Relaxed structures: Fm-3m ScSb(100) on P-42m AgIn5Se8(001)

4 cells of ScSb(100) on 2 of AgIn5Se8(001), with [001] along [010]; the film is strained by −1.1% and −1.1% in the plane and +0.6% along its normal. The learned potential PET-MAD placed the film on the substrate, for up to three pairs of terminations. DFT then relaxed up to 6 Å on each side of the interface, with the rest of the substrate held and the rest of the film rigid, and the same atoms of each slab alone.

The interface (4 Ag, 20 In, 16 Sb, 16 Sc and 32 Se atoms), relaxed in r2SCAN+rVV10:
88
Lattice="0 5.8092 0 -11.6184 0 0 0 0 46.08" pbc="T T F"
Ag -0.003 0.003 6.641
Se -7.252 1.457 6.779
Se -1.731 1.735 6.838
Se -9.887 4.085 6.837
Se -4.375 4.37 6.773
In -8.605 0.021 8.336
In -5.807 2.91 8.28
In -3.013 5.795 8.333
In -11.617 2.909 8.383
Se -10.284 1.287 10.011
Se -4.516 1.35 10.033
Se -7.105 4.465 10.035
Se -1.339 4.527 10.011
In -8.714 2.905 11.345
In -2.905 2.905 11.345
Se -7.115 1.306 12.652
Se -1.306 1.306 12.652
Se -10.313 4.504 12.652
Se -4.504 4.504 12.652
In -8.714 0 14.333
In -2.905 0 14.333
In -5.809 2.905 14.333
In 0 2.905 14.333
Se -10.017 1.601 15.848
Se -4.208 1.601 15.848
Se -7.41 4.208 15.848
Se -1.601 4.208 15.848
Ag -5.809 0 17.211
Ag 0 0 17.211
Se -7.41 1.601 18.575
Se -1.601 1.601 18.575
Se -10.017 4.208 18.575
Se -4.208 4.208 18.575
In -8.714 0 20.09
In -2.905 0 20.09
In -5.809 2.905 20.09
In 0 2.905 20.09
Se -10.313 1.306 21.771
Se -4.504 1.306 21.771
Se -7.115 4.504 21.771
Se -1.306 4.504 21.771
In -8.714 2.905 23.078
In -2.905 2.905 23.078
Se -7.15 1.272 24.426
Se -1.32 1.33 24.432
Se -10.337 4.444 24.424
Se -4.489 4.514 24.432
In -5.817 2.878 26.054
In -8.793 5.795 26.09
In -2.883 5.777 26.118
In -0.035 2.873 26.159
Se -10.065 1.543 27.637
Se -4.028 1.788 27.561
Se -7.495 4.119 27.564
Se -1.238 4.569 27.633
Ag -5.774 0.048 28.45
Sb -7.261 1.481 30.393
Sb -1.44 1.468 30.36
Sb -10.153 4.361 30.364
Sb -4.327 4.371 30.388
Sc -10.177 1.453 30.463
Sc -7.28 4.363 30.549
Sc -1.418 4.372 30.46
Sc -4.305 1.492 30.562
Sc -1.429 1.47 33.331
Sc -10.164 4.364 33.332
Sc -7.244 1.448 33.352
Sb -10.146 1.46 33.406
Sb -4.336 1.487 33.441
Sb -7.255 4.354 33.435
Sc -4.348 4.393 33.351
Sb -1.446 4.374 33.405
Sb -7.25 1.465 36.282
Sb -1.441 1.465 36.282
Sb -10.155 4.37 36.282
Sb -4.346 4.37 36.282
Sc -10.154 1.464 36.376
Sc -4.345 1.464 36.376
Sc -7.249 4.368 36.376
Sc -1.44 4.368 36.376
Sc -7.251 1.47 39.117
Sc -1.442 1.47 39.117
Sc -10.155 4.374 39.117
Sc -4.346 4.374 39.117
Sb -10.154 1.468 39.437
Sb -4.344 1.468 39.437
Sb -7.249 4.372 39.437
Sb -1.44 4.372 39.437

The strained slab of Fm-3m ScSb(100) alone (16 Sb and 16 Sc atoms), relaxed in r2SCAN+rVV10:
32
Lattice="0 5.8092 0 -11.6184 0 0 0 0 22.4" pbc="T T F"
Sb -7.245 1.472 6.655
Sb -1.436 1.472 6.655
Sb -10.15 4.377 6.655
Sb -4.341 4.377 6.655
Sc -10.15 1.472 6.936
Sc -4.341 1.472 6.936
Sc -7.246 4.377 6.936
Sc -1.437 4.377 6.936
Sc -7.246 1.469 9.664
Sc -1.437 1.469 9.665
Sc -10.151 4.374 9.665
Sc -4.341 4.373 9.664
Sb -10.151 1.469 9.79
Sb -4.342 1.469 9.79
Sb -7.246 4.373 9.79
Sb -1.437 4.373 9.79
Sb -7.247 1.464 12.629
Sb -1.437 1.464 12.629
Sb -10.151 4.369 12.629
Sb -4.342 4.369 12.629
Sc -10.15 1.463 12.723
Sc -4.341 1.463 12.723
Sc -7.246 4.367 12.723
Sc -1.437 4.367 12.723
Sc -7.247 1.468 15.464
Sc -1.438 1.468 15.464
Sc -10.152 4.373 15.464
Sc -4.343 4.373 15.464
Sb -10.15 1.467 15.784
Sb -4.341 1.467 15.784
Sb -7.245 4.371 15.784
Sb -1.436 4.371 15.784
